Relaxed crystal structures

Bi2VTe5 (P4/mmm), relaxed in r2SCAN+rVV10:
{"group": "P4/mmm", "cell": {"a": 4.324, "c": 13.258}, "sites": [["Bi", "2g", 0, 0, 0.2511], ["V", "1c", 0.5, 0.5, 0], ["Te", "1a", 0, 0, 0], ["Te", "1b", 0, 0, 0.5], ["Te", "1d", 0.5, 0.5, 0.5], ["Te", "2h", 0.5, 0.5, 0.2081]]}

Bi2VTe5 (R-3m), relaxed in r2SCAN+rVV10:
{"group": "R-3m", "cell": {"a": 4.217, "c": 49.298}, "sites": [["V", "3a", 0, 0, 0], ["Bi", "6c", 0, 0, 0.1234], ["Te", "6c", 0, 0, 0.2464], ["Te", "6c", 0, 0, 0.3612], ["Te", "3b", 0, 0, 0.5]]}

Bi2VTe5 (P-3m1), relaxed in r2SCAN+rVV10:
{"group": "P-3m1", "cell": {"a": 4.29, "c": 47.93}, "sites": [["Te", "1a", 0, 0, 0], ["Te", "2d", "1/3", "2/3", 0.037], ["Te", "2d", "2/3", "1/3", 0.0987], ["Bi", "2c", 0, 0, 0.1351], ["Te", "2d", "1/3", "2/3", 0.1802], ["V", "2d", "2/3", "1/3", 0.2109], ["Te", "2c", 0, 0, 0.2417], ["Bi", "2d", "1/3", "2/3", 0.2866], ["Te", "2d", "2/3", "1/3", 0.3229], ["Te", "2c", 0, 0, 0.388], ["Bi", "2d", "1/3", "2/3", 0.4243], ["Te", "2d", "2/3", "1/3", 0.4693], ["V", "1b", 0, 0, 0.5]]}

Bi2VTe5 (P-1), relaxed in r2SCAN+rVV10:
{"group": "P-1", "cell": {"a": 7.614, "b": 7.521, "c": 21.305, "alpha": 84.44, "beta": 99.98, "gamma": 119.92}, "sites": [["V", "2i", 0.2069, -0.043, -0.0022], ["V", "2i", 0.2061, 0.5023, -0.0005], ["Te", "2i", 0.442, 0.3313, 0.0561], ["Te", "2i", 0.9672, 0.3362, 0.0898], ["Te", "2i", 0.4586, 0.8414, 0.0723], ["Te", "2i", 0.953, 0.8272, 0.0817], ["Te", "2i", -0.1242, 0.0031, 0.2371], ["Te", "2i", 0.2151, 0.6764, 0.2339], ["Te", "2i", 0.5438, 0.3405, 0.2314], ["Bi", "2i", 0.2572, 0.0056, 0.3158], ["Bi", "2i", -0.0842, 0.345, 0.3153], ["Bi", "2i", 0.5759, 0.6635, 0.3167], ["Te", "2i", 0.6309, 0.0016, 0.4136], ["Te", "2i", -0.0383, 0.6762, 0.414], ["Te", "2i", 0.2865, 0.3277, 0.4146], ["Bi", "2i", 0.3324, 0.6651, 0.4999]]}

Bi2VTe5 (Pm), relaxed in r2SCAN+rVV10:
{"group": "Pm", "cell": {"a": 7.124, "b": 4.331, "c": 16.786, "beta": 98.44}, "sites": [["V", "1a", 0, 0, 0], ["V", "1b", 0.5482, 0.5, 0.1549], ["Te", "1a", 0.3915, 0, 0.063], ["Te", "1b", 0.9025, 0.5, 0.0931], ["Te", "1b", 0.2119, 0.5, 0.2262], ["Te", "1a", 0.702, 0, 0.2552], ["Bi", "1a", 0.391, 0, 0.3609], ["Bi", "1b", 0.9128, 0.5, 0.3863], ["Te", "1a", 0.1016, 0, 0.4914], ["Te", "1b", 0.5842, 0.5, 0.4734], ["Te", "1a", 0.6151, 0, 0.9293], ["Te", "1b", 0.0862, 0.5, 0.9003], ["Bi", "1a", 0.2012, 0, 0.7689], ["Bi", "1b", 0.7011, 0.5, 0.7957], ["Te", "1a", 0.8121, 0, 0.6815], ["Te", "1b", 0.3225, 0.5, 0.6651]]}

Bi2VTe5 (Pm), relaxed in r2SCAN+rVV10:
{"group": "Pm", "cell": {"a": 7.198, "b": 4.333, "c": 81.699, "beta": 91.76}, "sites": [["V", "1a", 0, 0, 0], ["V", "1b", 0.5129, 0.5, 0.0322], ["V", "1a", 0.0258, 0, 0.0656], ["V", "1b", 0.537, 0.5, 0.0987], ["V", "1a", 0.0486, 0, 0.1319], ["V", "1b", 0.5601, 0.5, 0.1651], ["V", "1a", 0.0717, 0, 0.1982], ["V", "1b", 0.5837, 0.5, 0.2313], ["V", "1a", 0.0941, 0, 0.2648], ["V", "1b", 0.6036, 0.5, 0.297], ["Te", "1a", 0.3783, 0, 0.0128], ["Te", "1b", 0.8817, 0.5, 0.0193], ["Te", "1b", 0.1452, 0.5, 0.0459], ["Te", "1a", 0.6463, 0, 0.0522], ["Te", "1a", 0.404, 0, 0.079], ["Te", "1b", 0.9059, 0.5, 0.0854], ["Te", "1b", 0.1679, 0.5, 0.1121], ["Te", "1a", 0.6701, 0, 0.1185], ["Te", "1a", 0.427, 0, 0.1453], ["Te", "1b", 0.9292, 0.5, 0.1517], ["Te", "1b", 0.191, 0.5, 0.1784], ["Te", "1a", 0.6932, 0, 0.1849], ["Te", "1a", 0.4499, 0, 0.2116], ["Te", "1b", 0.9525, 0.5, 0.218], ["Te", "1b", 0.2136, 0.5, 0.2448], ["Te", "1a", 0.7168, 0, 0.2511], ["Te", "1a", 0.4718, 0, 0.2777], ["Te", "1b", 0.973, 0.5, 0.2842], ["Te", "1b", 0.2437, 0.5, 0.3109], ["Te", "1a", 0.7248, 0, 0.3175], ["Bi", "1b", 0.8971, 0.5, 0.344], ["Bi", "1a", 0.3848, 0, 0.3384], ["Te", "1b", 0.5435, 0.5, 0.3613], ["Te", "1a", 0.061, 0, 0.3651], ["Te", "1a", 0.6303, 0, 0.986], ["Te", "1b", 0.1069, 0.5, 0.9795], ["Bi", "1a", 0.2606, 0, 0.953], ["Bi", "1b", 0.7522, 0.5, 0.9586], ["Te", "1a", 0.8949, 0, 0.9357], ["Te", "1b", 0.4098, 0.5, 0.9319], ["Te", "1a", 0.7085, 0, 0.4007], ["Te", "1b", 0.2141, 0.5, 0.4013], ["Bi", "1a", 0.3819, 0, 0.4232], ["Bi", "1b", 0.88, 0.5, 0.4225], ["Te", "1a", 0.0473, 0, 0.4484], ["Te", "1b", 0.5507, 0.5, 0.4488], ["Bi", "1a", 0.7183, 0, 0.4746], ["Bi", "1b", 0.2177, 0.5, 0.4742], ["Te", "1a", 0.3859, 0, 0.4961], ["Te", "1b", 0.8883, 0.5, 0.4963], ["Te", "1a", 0.0557, 0, 0.5342], ["Te", "1b", 0.5554, 0.5, 0.5341], ["Bi", "1a", 0.7247, 0, 0.5559], ["Bi", "1b", 0.2249, 0.5, 0.556], ["Te", "1a", 0.3939, 0, 0.5818], ["Te", "1b", 0.8937, 0.5, 0.5817], ["Bi", "1a", 0.0623, 0, 0.6075], ["Bi", "1b", 0.5623, 0.5, 0.6076], ["Te", "1a", 0.732, 0, 0.6294], ["Te", "1b", 0.2318, 0.5, 0.6293], ["Te", "1a", 0.3964, 0, 0.6676], ["Te", "1b", 0.8965, 0.5, 0.6676], ["Bi", "1a", 0.7422, 0, 0.6894], ["Bi", "1b", 0.2422, 0.5, 0.6895], ["Te", "1a", 0.0914, 0, 0.7152], ["Te", "1b", 0.5916, 0.5, 0.7152], ["Bi", "1a", 0.4407, 0, 0.741], ["Bi", "1b", -0.0594, 0.5, 0.741], ["Te", "1a", 0.7864, 0, 0.7629], ["Te", "1b", 0.2867, 0.5, 0.7628], ["Te", "1a", 0.1457, 0, 0.8007], ["Te", "1b", 0.6434, 0.5, 0.8009], ["Bi", "1a", 0.4905, 0, 0.8228], ["Bi", "1b", -0.0092, 0.5, 0.8224], ["Te", "1a", 0.8412, 0, 0.8482], ["Te", "1b", 0.3381, 0.5, 0.8485], ["Bi", "1a", 0.1889, 0, 0.8745], ["Bi", "1b", 0.6903, 0.5, 0.8738], ["Te", "1a", 0.5378, 0, 0.8957], ["Te", "1b", 0.0326, 0.5, 0.8962]]}

Bi2VTe5 (P-1), relaxed in r2SCAN+rVV10:
{"group": "P-1", "cell": {"a": 7.585, "b": 7.528, "c": 41.577, "alpha": 91.53, "beta": 86.59, "gamma": 119.74}, "sites": [["V", "2i", 0.9045, 0.9335, 0.0755], ["V", "2i", 0.9106, 0.4806, 0.0765], ["V", "2i", 0.4887, 0.0176, 0.0782], ["V", "2i", 0.4865, 0.4789, 0.0772], ["Te", "2i", 0.1007, 0.3051, 0.1062], ["Te", "2i", 0.6087, 0.3184, 0.1217], ["Te", "2i", 0.1115, 0.8184, 0.1132], ["Te", "2i", 0.5945, 0.8043, 0.1183], ["Te", "2i", 0.2946, 0.6499, 0.0455], ["Te", "2i", 0.7848, 0.6347, 0.0318], ["Te", "2i", 0.2833, 0.1363, 0.0413], ["Te", "2i", 0.7974, 0.1495, 0.0356], ["Te", "2i", 0.4308, -0.0054, 0.1968], ["Te", "2i", 0.7716, 0.6668, 0.195], ["Te", "2i", 0.1025, 0.3317, 0.194], ["Bi", "2i", 0.7622, -0.0012, 0.2366], ["Bi", "2i", 0.4217, 0.3388, 0.2364], ["Bi", "2i", 0.0803, 0.6562, 0.237], ["Te", "2i", 0.0759, -0.0022, 0.2861], ["Te", "2i", 0.4052, 0.6726, 0.2863], ["Te", "2i", 0.73, 0.3242, 0.2865], ["Bi", "2i", 0.7222, 0.6649, 0.3297], ["Bi", "2i", 0.0569, 0.3324, 0.3297], ["Te", "2i", 0.7043, -0.0002, 0.3732], ["Te", "2i", 0.3751, 0.3258, 0.3732], ["Te", "2i", 0.0464, 0.6709, 0.3732], ["Bi", "2i", 0.0192, -0.0008, 0.4228], ["Bi", "2i", 0.3582, 0.6596, 0.4227], ["Bi", "2i", 0.6981, 0.3392, 0.4228], ["Te", "2i", 0.345, -0.0007, 0.4636], ["Te", "2i", 0.0116, 0.333, 0.4644], ["Te", "2i", 0.6775, 0.6665, 0.4644]]}

Bi2VTe5 (C2/m), relaxed in r2SCAN+rVV10:
{"group": "C2/m", "cell": {"a": 109.053, "b": 4.293, "c": 11.082, "beta": 98.06}, "sites": [["V", "2a", 0, 0, 0], ["V", "2c", 0, 0, 0.5], ["V", "4i", 0.5309, 0, 0.2973], ["V", "4i", 0.5317, 0, 0.7956], ["V", "4i", 0.0621, 0, 0.0908], ["V", "4i", 0.0633, 0, 0.5944], ["Te", "4i", 0.5076, 0, 0.158], ["Te", "4i", 0.5081, 0, 0.6577], ["Te", "4i", 0.0386, 0, 0.1587], ["Te", "4i", 0.0397, 0, 0.6643], ["Te", "4i", 0.0233, 0, 0.432], ["Te", "4i", 0.0233, 0, 0.9276], ["Te", "4i", 0.5667, 0, 0.2445], ["Te", "4i", 0.5724, 0, 0.753], ["Te", "4i", 0.5558, 0, 0.9302], ["Te", "4i", 0.5539, 0, 0.4444], ["Te", "4i", 0.0886, 0, 0.1065], ["Bi", "4i", 0.593, 0, 0.3588], ["Te", "4i", 0.0868, 0, 0.5279], ["Bi", "4i", 0.6001, 0, 0.9456], ["Te", "4i", 0.111, 0, 0.7864], ["Te", "4i", 0.6261, 0, 0.1182], ["Bi", "4i", 0.1247, 0, 0.349], ["Te", "4i", 0.6194, 0, 0.5221], ["Bi", "4i", 0.1358, 0, 0.935], ["Te", "4i", 0.645, 0, 0.7684], ["Te", "4i", 0.1644, 0, 0.0928], ["Bi", "4i", 0.6575, 0, 0.2842], ["Te", "4i", 0.1507, 0, 0.4609], ["Bi", "4i", 0.6711, 0, 0.8921], ["Te", "4i", 0.179, 0, 0.7238], ["Te", "4i", 0.699, 0, 0.058], ["Bi", "4i", 0.1915, 0, 0.2495], ["Te", "4i", 0.6831, 0, 0.4199], ["Bi", "4i", 0.2056, 0, 0.8544], ["Te", "4i", 0.7131, 0, 0.6856], ["Te", "4i", 0.2329, 0, 0.0198], ["Bi", "4i", 0.7258, 0, 0.2197], ["Te", "4i", 0.2179, 0, 0.3891], ["Bi", "4i", 0.74, 0, 0.8185], ["Te", "4i", 0.2474, 0, 0.6482]]}

Bi2VTe5 (P-1), relaxed in r2SCAN+rVV10:
{"group": "P-1", "cell": {"a": 7.52, "b": 7.587, "c": 21.063, "alpha": 85.16, "beta": 84.64, "gamma": 60.61}, "sites": [["Bi", "2i", 0.032, 0.1878, 0.3152], ["Bi", "2i", 0.309, 0.133, 0.6857], ["Bi", "2i", 0.3337, 0.8315, 0.5], ["Bi", "2i", 0.3687, 0.527, 0.3167], ["V", "2i", 0.2508, 0.7915, 0.9977], ["V", "2i", 0.2955, 0.2065, 0.0004], ["Te", "2i", 0.0115, 0.8455, 0.4134], ["Te", "2i", 0.0466, 0.5402, 0.2321], ["Te", "2i", 0.0697, 0.0725, 0.0816], ["Te", "2i", 0.0709, 0.5749, 0.0568], ["Te", "2i", 0.2902, 0.7887, 0.7655], ["Te", "2i", 0.3128, 0.4864, 0.5868], ["Te", "2i", 0.3463, 0.1796, 0.4138], ["Te", "2i", 0.3773, 0.8675, 0.2336], ["Te", "2i", 0.433, 0.435, 0.9277], ["Te", "2i", 0.4315, 0.9377, 0.9103]]}
